Relaxed structures: P63/mmc Pm(0001) on P4/mmm Ca3BN3(110)

7 cells of Pm(0001) on 2 of Ca3BN3(110), with [1-540] along [1-1-1]; the film is strained by +3.5% and −3.4% in the plane and +0.2% along its normal. The learned potential PET-MAD placed the film on the substrate, for up to three pairs of terminations. DFT then relaxed up to 6 Å on each side of the interface, with the rest of the substrate held and the rest of the film rigid, and the same atoms of each slab alone.

The interface (B18Ca54N54Pm28), relaxed in r2SCAN+rVV10:
154
Lattice="5.0128 8.0988 0 -5.0128 8.0988 0 0 0 44.8" pbc="T T F"
N -0.005 2.688 6.639
B 0 4.04 6.591
N 0.003 5.391 6.647
Ca -2.504 5.897 6.585
Ca 2.509 5.897 6.585
Ca -2.505 10.293 6.584
Ca 2.508 10.293 6.584
N -0.005 10.787 6.639
B 0 12.139 6.591
N 0.003 13.49 6.647
Ca -5.01 8.097 6.721
N -2.51 8.093 6.695
Ca 0.003 8.097 6.721
N 2.503 8.093 6.695
Ca 0 2.271 9.095
B -2.506 4.05 9.1
B 2.507 4.05 9.1
N -2.504 5.395 9.11
N 2.509 5.395 9.11
Ca 0.002 5.825 9.097
N -5.013 8.097 9.107
Ca -2.506 8.096 9.141
N 0 8.097 9.107
Ca 2.507 8.096 9.141
Ca 0 10.369 9.095
N -2.509 10.804 9.106
N 2.504 10.804 9.106
Ca 0.002 13.924 9.097
Ca 0 0 11.606
N 0 2.703 11.606
B 0 4.049 11.606
N 0 5.396 11.606
Ca -2.506 5.848 11.606
Ca 2.506 5.848 11.606
N -2.506 8.099 11.606
Ca 0 8.099 11.606
N 2.506 8.099 11.606
Ca -2.506 10.349 11.606
Ca 2.506 10.349 11.606
N 0 10.802 11.606
B 0 12.148 11.606
N 0 13.494 11.606
N 0 0 14.113
Ca 0 2.25 14.113
B -2.506 4.049 14.113
B 2.506 4.049 14.113
N -2.506 5.396 14.113
N 2.506 5.396 14.113
Ca 0 5.848 14.113
Ca -2.506 8.099 14.113
N 0 8.099 14.113
Ca 2.506 8.099 14.113
Ca 0 10.349 14.113
N -2.506 10.802 14.113
N 2.506 10.802 14.113
Ca 0 13.947 14.113
Ca 0 0 16.619
N 0 2.703 16.619
B 0 4.049 16.619
N 0 5.396 16.619
Ca -2.506 5.848 16.619
Ca 2.506 5.848 16.619
N -2.506 8.099 16.619
Ca 0 8.099 16.619
N 2.506 8.099 16.619
Ca -2.506 10.349 16.619
Ca 2.506 10.349 16.619
N 0 10.802 16.619
B 0 12.148 16.619
N 0 13.494 16.619
N 0 0 19.125
Ca 0 2.25 19.125
B -2.506 4.049 19.125
B 2.506 4.049 19.125
N -2.506 5.396 19.125
N 2.506 5.396 19.125
Ca 0 5.848 19.125
Ca -2.506 8.099 19.125
N 0 8.099 19.125
Ca 2.506 8.099 19.125
Ca 0 10.349 19.125
N -2.506 10.802 19.125
N 2.506 10.802 19.125
Ca 0 13.947 19.125
Ca 0 0 21.632
N 0 2.703 21.632
B 0 4.049 21.632
N 0 5.396 21.632
Ca -2.506 5.848 21.632
Ca 2.506 5.848 21.632
N -2.506 8.099 21.632
Ca 0 8.099 21.632
N 2.506 8.099 21.632
Ca -2.506 10.349 21.632
Ca 2.506 10.349 21.632
N 0 10.802 21.632
B 0 12.148 21.632
N 0 13.494 21.632
Ca -0.009 2.272 24.141
B 2.507 4.049 24.085
B -2.507 4.051 24.123
N -2.5 5.398 24.127
N 2.518 5.397 24.084
Ca 0.004 5.807 24.141
Ca -2.507 8.076 24.086
Ca 2.504 8.118 24.088
Ca -0.006 10.387 24.146
N -2.516 10.801 24.086
N 2.498 10.802 24.127
Ca 0.008 13.923 24.145
N -0.003 8.098 24.188
N 0 16.195 24.158
Ca -0.002 0.004 26.546
N 0.075 5.269 26.54
N 0.015 2.538 26.558
Ca 2.507 5.806 26.552
Ca -0.011 8.099 26.559
Ca -2.522 10.38 26.559
N -0.074 10.902 26.559
N -0.023 13.635 26.572
B 0.049 3.906 26.739
Ca -2.475 5.746 26.68
Ca 2.49 10.45 26.674
B -0.028 12.265 26.758
N -2.461 8.064 26.904
N 2.449 8.128 26.886
Pm 0.632 5.274 29.234
Pm -2.271 7.896 29.24
Pm 2.195 8.334 29.203
Pm -0.27 14.018 29.216
Pm 0.301 2.217 29.272
Pm -0.594 10.888 29.271
Pm -2.5 4.149 30.106
Pm 0.181 7.154 32.098
Pm -1.781 12.912 32.112
Pm 4.137 8.258 32.163
Pm -0.277 3.666 32.437
Pm -2.521 9.591 32.443
Pm 1.109 10.426 32.429
Pm -3.302 6.066 32.559
Pm 1.475 4.137 35.278
Pm -1.389 6.451 35.278
Pm 2.191 7.608 35.278
Pm -4.254 8.765 35.278
Pm -0.673 9.922 35.278
Pm 2.907 11.079 35.278
Pm 0.043 13.393 35.278
Pm -0.753 4.625 38.044
Pm 2.828 5.782 38.044
Pm -3.617 6.939 38.044
Pm -0.037 8.096 38.044
Pm 3.544 9.253 38.044
Pm -2.901 10.41 38.044
Pm 0.679 11.567 38.044

The strained slab of P63/mmc Pm(0001) alone (Pm28), relaxed in r2SCAN+rVV10:
28
Lattice="5.0128 8.0988 0 -5.0128 8.0988 0 0 0 22.4" pbc="T T F"
Pm 0.345 0.892 7.332
Pm 1.031 4.384 7.252
Pm -1.813 6.722 7.297
Pm -1.107 10.159 7.313
Pm 2.432 11.337 7.293
Pm -0.384 13.67 7.295
Pm 1.784 7.876 7.394
Pm -1.883 12.139 10.048
Pm -0.449 2.881 10.052
Pm 0.281 6.334 10.096
Pm 3.862 7.505 10.121
Pm -2.594 8.667 10.091
Pm 0.963 9.844 10.105
Pm 1.708 13.287 10.086
Pm 1.169 3.943 13.049
Pm -1.695 6.257 13.049
Pm 1.885 7.414 13.049
Pm -4.56 8.571 13.049
Pm -0.979 9.728 13.049
Pm 2.601 10.885 13.049
Pm -0.263 13.199 13.049
Pm -1.059 4.431 15.815
Pm 2.521 5.588 15.815
Pm -3.924 6.745 15.815
Pm -0.343 7.902 15.815
Pm 3.238 9.059 15.815
Pm -3.208 10.216 15.815
Pm 0.373 11.373 15.815
